Relaxed surfaces of Sc8C3P4 (R-3m)

Miller indices refer to the conventional cell with roughly a = 7.0 Å, c = 17.8 Å. A slab's termination, or an adsorbate's site, needn't be the most stable one. Unless it was free, the lattice is the bulk crystal's, which may come from another functional.

A (01-12) slab (9 C, 12 P and 24 Sc atoms, net moment 2.9 μB), relaxed in r2SCAN with the first 15 atoms held:
45
Lattice="7.0393 0 0 0 7.1648 0 0 0 27.708" pbc="T T F"
Sc 3.52 0.153 12.471
Sc 0 0.099 12.586
P 1.76 2.102 12.579
P 5.28 2.102 12.579
Sc 3.52 4.104 12.572
C 1.76 5.684 12.579
C 5.28 5.684 12.579
Sc 0 4.051 12.687
Sc 1.651 5.642 14.941
Sc 5.388 5.642 14.941
P 0 0.373 15.089
P 3.52 0.373 15.089
C 0 3.955 15.089
Sc 1.651 2.269 15.237
Sc 5.388 2.269 15.237
Sc 0 0.471 7.382
P 1.738 5.591 7.363
P 5.301 5.591 7.363
Sc 3.52 3.533 7.495
Sc 0 3.568 7.613
C 1.729 1.955 7.718
C 5.31 1.955 7.718
Sc 3.52 0.363 7.77
Sc 1.856 1.955 9.94
Sc 5.183 1.955 9.94
P 3.52 3.855 10.034
C 3.52 0.218 10.07
P 0 3.88 10.106
Sc 1.871 5.754 10.159
Sc 5.168 5.754 10.159
Sc 0 0.616 17.595
C 1.754 2.207 17.64
C 5.285 2.207 17.64
Sc 0 3.826 17.556
P 1.758 5.756 17.579
P 5.281 5.756 17.579
Sc 3.52 0.549 17.68
Sc 3.52 3.766 17.708
Sc 1.871 2.118 19.895
Sc 5.169 2.118 19.895
C 3.52 0.408 19.995
Sc 1.923 5.887 20.09
Sc 5.117 5.887 20.09
P 0 4 20.359
P 3.52 3.971 20.419

A (10-11) slab (6 C, 8 P and 16 Sc atoms, net moment 0.9 μB), relaxed in r2SCAN with the first 11 atoms held:
30
Lattice="7.0393 0 0 -3.5197 6.2406 0 0 0 26.428" pbc="T T F"
Sc 3.52 4.304 11.599
Sc 0 4.365 11.711
Sc 1.869 0.883 11.769
Sc 5.171 0.883 11.769
C 3.52 0 13.214
P -1.76 3.12 13.214
P 1.76 3.12 13.214
Sc 3.52 1.876 14.717
Sc -1.651 5.358 14.659
Sc 1.651 5.358 14.659
Sc 0 1.937 14.829
P 1.7 1.005 7.447
Sc 1.666 3.168 8.912
Sc -0.11 6.132 9.018
Sc -1.666 3.459 9.06
Sc -3.429 6.208 9.129
C 1.777 5.224 10.122
P 3.569 2.134 10.194
C -1.77 5.215 10.308
P -0.041 2.105 10.384
C 5.276 0.797 16.061
C 1.769 1.06 16.104
P 3.513 4.144 16.241
P 0.031 4.139 16.309
C 5.324 1.509 17.189
Sc 0.167 0.134 17.38
Sc 3.412 0.166 17.411
Sc 1.809 2.754 17.409
Sc -1.766 3.562 17.98
P -1.744 5.85 19.235

A (12-32) slab (15 C, 20 P and 40 Sc atoms, net moment 1 μB), relaxed in r2SCAN with the first 22 atoms held:
75
Lattice="10.0442 0 0 4.7561 11.3057 0 0 0 26.1871" pbc="T T F"
Sc 9.76 3.591 11.91
Sc 12.287 8.913 11.916
P 2.378 3.461 11.982
C 7.4 3.461 11.982
P 9.778 9.114 11.982
Sc 7.269 9.315 12.048
Sc 5.04 3.332 12.054
Sc 2.535 1.065 13.049
Sc 9.973 6.803 12.962
C 4.933 1.212 13.097
P 9.956 1.212 13.097
Sc 7.332 1.359 13.145
P 7.311 6.865 13.097
C 12.334 6.865 13.097
Sc 4.65 6.926 13.231
Sc 7.354 4.414 14.146
Sc 9.583 10.398 14.14
P 4.845 4.615 14.212
C 7.223 10.268 14.212
P 12.245 10.268 14.212
Sc 2.336 4.816 14.277
Sc 4.862 10.138 14.284
P 6.543 0.122 7.024
Sc 4.248 1.228 7.397
Sc 10.217 0.582 7.655
C 2.247 0.871 7.828
Sc 6.376 5.521 8.132
P 9.872 10.289 8.321
Sc 12.504 9.962 8.828
C 7.815 4.464 8.898
Sc 9.802 4.711 8.903
C 4.724 10.124 8.879
Sc 7.164 10.271 8.87
P 4.779 3.065 9.291
P 7.255 7.697 9.296
P 9.922 2.289 9.537
Sc 4.616 8.082 9.677
Sc 2.36 1.945 9.789
Sc 7.378 2.561 9.822
Sc 10.05 7.878 9.796
C 12.337 7.978 9.912
P 4.714 5.212 10.046
C 9.944 5.75 10.821
Sc 4.813 11.262 10.815
P 7.462 0.108 10.856
Sc 7.559 5.54 10.913
C 7.259 11.283 10.919
Sc 4.85 0.179 11.042
Sc 12.25 5.921 11.029
Sc 5.062 2.311 15.327
Sc 12.436 7.901 15.283
C 4.74 8.016 15.272
P 9.81 8.013 15.284
Sc 7.176 8.156 15.32
P 2.442 2.308 15.38
C 7.395 2.33 15.397
Sc 9.839 2.339 15.437
Sc 7.538 0.221 16.332
Sc 7.203 11.131 16.275
Sc 4.636 5.816 16.485
P 7.261 5.814 16.545
C 12.351 5.843 16.59
P 10.026 0.142 16.703
Sc 9.902 5.804 16.689
C 9.886 3.726 17.052
Sc 7.609 3.461 17.289
Sc 4.871 9.042 17.283
Sc 2.094 3.747 17.38
C 7.293 9.134 17.426
Sc 9.608 9.127 17.561
P 4.85 3.468 17.746
P 12.272 9.357 17.797
Sc 12.23 6.988 18.45
Sc 7.315 7.329 18.543
P 9.767 7.035 19.066

A (11-23) slab (12 C, 16 P and 32 Sc atoms, net moment 2.5 μB), relaxed in r2SCAN with the first 24 atoms held:
60
Lattice="7.1648 0 0 3.4581 11.6918 0 0 0 27.7403" pbc="T T F"
Sc 5.394 2.774 11.891
Sc 7.07 8.505 11.88
Sc 3.856 8.461 11.971
Sc 2.02 2.647 12.158
C 3.707 4.201 12.733
P 7.289 4.201 12.733
C 5.436 10.047 12.733
P 9.018 10.047 12.733
Sc 5.394 5.756 13.309
Sc 7.016 11.634 13.495
Sc 2.02 5.629 13.576
Sc 3.802 11.59 13.587
C 1.978 1.534 14.245
P 5.56 1.534 14.245
P 7.289 7.38 14.245
Sc 3.611 3.17 14.903
Sc 5.394 9.131 14.913
Sc 7.563 3.127 14.994
Sc 9.185 9.004 15.181
C 1.978 4.713 15.756
P 5.56 4.713 15.756
C 3.707 10.559 15.756
P 7.289 10.559 15.756
Sc 1.935 0.422 16.331
Sc 10.414 11.152 7.524
P 1.874 0.755 7.878
Sc 7.26 10.879 7.851
C 5.394 0.56 8.411
Sc 3.894 2.277 8.955
Sc 7.035 2.24 9.061
Sc 8.689 8.147 9.05
Sc 5.608 7.95 9.275
P 3.609 9.493 9.416
P 1.892 3.814 9.48
C 7.128 9.555 9.645
C 5.431 3.641 9.862
Sc 7.02 5.236 10.391
Sc 8.918 11.178 10.416
Sc 5.47 11.005 10.594
Sc 3.804 5.148 10.671
C 5.415 6.883 11.129
P 9.041 6.854 11.139
P 7.356 1.028 11.237
Sc 5.777 0.3 16.509
Sc 3.536 6.248 16.532
Sc 7.464 6.3 16.581
C 9.095 7.885 17.302
P 5.488 7.96 17.285
P 3.8 1.982 17.655
Sc 1.818 3.891 17.861
Sc 7.541 9.323 17.938
Sc 3.466 9.422 18.036
Sc 5.743 3.858 18.107
C 9.033 11.017 18.508
C 7.358 5.302 18.69
P 4.099 0.108 18.762
P 3.735 5.046 19.017
Sc 9.095 6.756 19.306
Sc 5.537 6.706 19.47
P 3.728 8.246 20.336
